Relaxed structures: Sc2MnS4Cl2

Shear strain was applied to Sc2MnS4Cl2 between [110] and [001]. The strain is the decrease of the right angle between them, in hundredths of a radian. Indices refer to the conventional cell of the ordered crystal (I4/mmm). Only the atoms relaxed in the strained cells.

Sc2MnS4Cl2 (I4/mmm), spin-polarized, relaxed in PBE (GPAW):
{"group": "I4/mmm", "cell": {"a": 7.13, "c": 10.081}, "sites": [["Cl", "4d", 0, 0.5, 0.25], ["Mn", "2b", 0, 0, 0.5], ["S", "8h", 0.227, 0.227, 0.5], ["Sc", "4c", 0, 0.5, 0]]}

Sc2MnS4Cl2 (I4/mmm), +0.75% shear strain between [110] and [001], spin-polarized, relaxed in PBE (GPAW):
{"group": "C2/m", "cell": {"a": 10.081, "b": 10.084, "c": 7.103, "beta": 134.78}, "sites": [["Cl", "4h", 0, 0.2493, 0.5], ["Mn", "2b", 0, 0.5, 0], ["S", "4g", 0, 0.273, 0], ["S", "4i", 0.2265, 0.5, 0.454], ["Sc", "4f", 0.25, 0.25, 0.5]]}

Sc2MnS4Cl2 (I4/mmm), +0.75% shear strain between [110] and [001], spin-polarized, relaxed in LDA (CP2K):
{"group": "C2/m", "cell": {"a": 9.81, "b": 9.848, "c": 6.924, "beta": 134.67}, "sites": [["Cl", "4h", 0, 0.1969, 0.5], ["Mn", "2b", 0, 0.5, 0], ["S", "4g", 0, 0.2706, 0], ["S", "4i", 0.1729, 0.5, 0.4484], ["Sc", "4f", 0.25, 0.25, 0.5]]}

Sc2MnS4Cl2 (I4/mmm), +1.5% shear strain between [110] and [001], spin-polarized, relaxed in PBE (GPAW) (doubtful):
{"group": "C2/m", "cell": {"a": 10.081, "b": 10.084, "c": 7.076, "beta": 134.56}, "sites": [["Cl", "4h", 0, 0.2483, 0.5], ["Mn", "2b", 0, 0.5, 0], ["S", "4g", 0, 0.2729, 0], ["S", "4i", 0.2258, 0.5, 0.4542], ["Sc", "4f", 0.25, 0.25, 0.5]]}

Sc2MnS4Cl2 (I4/mmm), +1.5% shear strain between [110] and [001], spin-polarized, relaxed in LDA (CP2K):
{"group": "C2/m", "cell": {"a": 9.81, "b": 9.848, "c": 6.898, "beta": 134.46}, "sites": [["Cl", "4h", 0, 0.1967, 0.5], ["Mn", "2b", 0, 0.5, 0], ["S", "4g", 0, 0.2707, 0], ["S", "4i", 0.1731, 0.5, 0.4491], ["Sc", "4f", 0.25, 0.25, 0.5]]}

Sc2MnS4Cl2 (I4/mmm), +2.25% shear strain between [110] and [001], spin-polarized, relaxed in PBE (GPAW):
{"group": "C2/m", "cell": {"a": 10.082, "b": 10.084, "c": 7.049, "beta": 134.35}, "sites": [["Cl", "4h", 0, 0.2095, 0.5], ["Mn", "2b", 0, 0.5, 0], ["S", "4g", 0, 0.2726, 0], ["S", "4i", 0.1883, 0.5, 0.4506], ["Sc", "4f", 0.25, 0.25, 0.5]]}

Sc2MnS4Cl2 (I4/mmm), +2.25% shear strain between [110] and [001], spin-polarized, relaxed in LDA (CP2K):
{"group": "C2/m", "cell": {"a": 9.811, "b": 9.848, "c": 6.872, "beta": 134.24}, "sites": [["Cl", "4h", 0, 0.1961, 0.5], ["Mn", "2b", 0, 0.5, 0], ["S", "4g", 0, 0.2707, 0], ["S", "4i", 0.173, 0.5, 0.4497], ["Sc", "4f", 0.25, 0.25, 0.5]]}
